Relaxed crystal structures

HfMn26Co27 (Pm-3m), relaxed in r2SCAN:
{"group": "Pm-3m", "cell": {"a": 8.565}, "sites": [["Hf", "1a", 0, 0, 0], ["Mn", "6e", 0.3368, 0, 0], ["Mn", "12i", 0, 0.3342, 0.3342], ["Mn", "8g", 0.3349, 0.3349, 0.3349], ["Co", "8g", 0.1713, 0.1713, 0.1713], ["Co", "12j", 0.5, 0.1677, 0.1677], ["Co", "6f", 0.1669, 0.5, 0.5], ["Co", "1b", 0.5, 0.5, 0.5]]}

YMn26Co27 (Pm-3m), relaxed in r2SCAN:
{"group": "Pm-3m", "cell": {"a": 8.586}, "sites": [["Y", "1a", 0, 0, 0], ["Mn", "6e", 0.3393, 0, 0], ["Mn", "12i", 0, 0.3345, 0.3345], ["Mn", "8g", 0.3353, 0.3353, 0.3353], ["Co", "8g", 0.1744, 0.1744, 0.1744], ["Co", "12j", 0.5, 0.1683, 0.1683], ["Co", "6f", 0.167, 0.5, 0.5], ["Co", "1b", 0.5, 0.5, 0.5]]}

CeMn26Co27 (Pm-3m), relaxed in r2SCAN:
{"group": "Pm-3m", "cell": {"a": 8.595}, "sites": [["Ce", "1a", 0, 0, 0], ["Mn", "6e", 0.3431, 0, 0], ["Mn", "12i", 0, 0.3351, 0.3351], ["Mn", "8g", 0.3345, 0.3345, 0.3345], ["Co", "8g", 0.1685, 0.1685, 0.1685], ["Co", "12j", 0.5, 0.1684, 0.1684], ["Co", "6f", 0.1684, 0.5, 0.5], ["Co", "1b", 0.5, 0.5, 0.5]]}

ThMn26Co27 (Pm-3m), relaxed in r2SCAN:
{"group": "Pm-3m", "cell": {"a": 8.612}, "sites": [["Th", "1a", 0, 0, 0], ["Mn", "6e", 0.3439, 0, 0], ["Mn", "12i", 0, 0.3357, 0.3357], ["Mn", "8g", 0.335, 0.335, 0.335], ["Co", "8g", 0.1711, 0.1711, 0.1711], ["Co", "12j", 0.5, 0.1688, 0.1688], ["Co", "6f", 0.1688, 0.5, 0.5], ["Co", "1b", 0.5, 0.5, 0.5]]}

ThZrMn18Co20 (I4/m), relaxed in r2SCAN:
{"group": "I4/m", "cell": {"a": 9.169, "c": 11.617}, "sites": [["Th", "2a", 0, 0, 0], ["Zr", "2b", 0, 0, 0.5], ["Mn", "8h", 0.3106, 0.8974, 0], ["Mn", "8h", 0.3995, 0.1974, 0], ["Mn", "4e", 0, 0, 0.2551], ["Mn", "16i", 0.3004, 0.9029, 0.251], ["Co", "16i", 0.2036, 0.1031, 0.1275], ["Co", "16i", 0.2955, 0.3965, 0.1283], ["Co", "8g", 0, 0.5, 0.1256]]}

LuThMn18Co20 (I4/m), relaxed in r2SCAN:
{"group": "I4/m", "cell": {"a": 9.17, "c": 11.621}, "sites": [["Th", "2a", 0, 0, 0], ["Lu", "2b", 0, 0, 0.5], ["Mn", "8h", 0.3108, 0.8974, 0], ["Mn", "8h", 0.3995, 0.1979, 0], ["Mn", "4e", 0, 0, 0.2555], ["Mn", "16i", 0.3001, 0.9033, 0.2512], ["Co", "16i", 0.2036, 0.1031, 0.1276], ["Co", "16i", 0.2929, 0.3954, 0.1303], ["Co", "8g", 0, 0.5, 0.1261]]}

LuMn23Co24 (I4/mmm), relaxed in r2SCAN:
{"group": "I4/mmm", "cell": {"a": 8.083, "c": 17.172}, "sites": [["Lu", "2a", 0, 0, 0], ["Mn", "2b", 0, 0, 0.5], ["Mn", "4c", 0, 0.5, 0], ["Mn", "8h", 0.2533, 0.2533, 0], ["Mn", "4e", 0, 0, 0.1688], ["Mn", "4e", 0, 0, 0.3335], ["Mn", "8g", 0, 0.5, 0.1685], ["Mn", "16m", 0.2504, 0.2504, 0.1671], ["Co", "16n", 0, 0.26, 0.0869], ["Co", "16n", 0, 0.2504, 0.4159], ["Co", "16n", 0, 0.2502, 0.2503]]}

LuMn26Co27 (Pm-3m), relaxed in r2SCAN:
{"group": "Pm-3m", "cell": {"a": 8.573}, "sites": [["Lu", "1a", 0, 0, 0], ["Mn", "6e", 0.3375, 0, 0], ["Mn", "12i", 0, 0.3342, 0.3342], ["Mn", "8g", 0.3352, 0.3352, 0.3352], ["Co", "8g", 0.1736, 0.1736, 0.1736], ["Co", "12j", 0.5, 0.168, 0.168], ["Co", "6f", 0.1668, 0.5, 0.5], ["Co", "1b", 0.5, 0.5, 0.5]]}

LuMn26Co27 (Pm-3m), relaxed in PBEsol:
{"group": "Pm-3m", "cell": {"a": 8.475}, "sites": [["Lu", "1a", 0, 0, 0], ["Mn", "6e", 0.3368, 0, 0], ["Mn", "12i", 0, 0.3341, 0.3341], ["Mn", "8g", 0.3354, 0.3354, 0.3354], ["Co", "8g", 0.1747, 0.1747, 0.1747], ["Co", "12j", 0.5, 0.1678, 0.1678], ["Co", "6f", 0.1665, 0.5, 0.5], ["Co", "1b", 0.5, 0.5, 0.5]]}

MnCo (P4/mmm), relaxed in PBEsol:
{"group": "P4/mmm", "cell": {"a": 2.455, "c": 3.467}, "sites": [["Mn", "1a", 0, 0, 0], ["Co", "1d", 0.5, 0.5, 0.5]]}

LuMn26Co27 (R3m), relaxed in r2SCAN:
{"group": "R3m", "cell": {"a": 12.17, "c": 14.908}, "sites": [["Lu", "3a", 0, 0, -0.0005], ["Co", "3a", 0, 0, 0.1774], ["Co", "9b", -0.1086, 0.1086, 0.1124], ["Co", "9b", 0.1106, -0.1106, -0.1109], ["Co", "9b", 0.1096, -0.1096, 0.2227], ["Co", "9b", -0.1117, 0.1117, -0.2235], ["Co", "18c", 0.3356, 0.0003, 0.0001], ["Co", "3a", 0, 0, 0.3343], ["Co", "3a", 0, 0, -0.3372], ["Co", "9b", 0.225, -0.225, 0.1127], ["Co", "9b", -0.2251, 0.2251, -0.1121], ["Mn", "3a", 0, 0, -0.1779], ["Mn", "9b", 0.1185, -0.1185, 0.0584], ["Mn", "9b", -0.1186, 0.1186, -0.0591], ["Mn", "9b", -0.1117, 0.1117, 0.2789], ["Mn", "9b", 0.1112, -0.1112, -0.2776], ["Mn", "18c", 0.0003, -0.3331, 0.1669], ["Mn", "9b", 0.1112, -0.1112, 0.3891], ["Mn", "9b", -0.1112, 0.1112, -0.3886], ["Mn", "3a", 0, 0, 0.5]]}
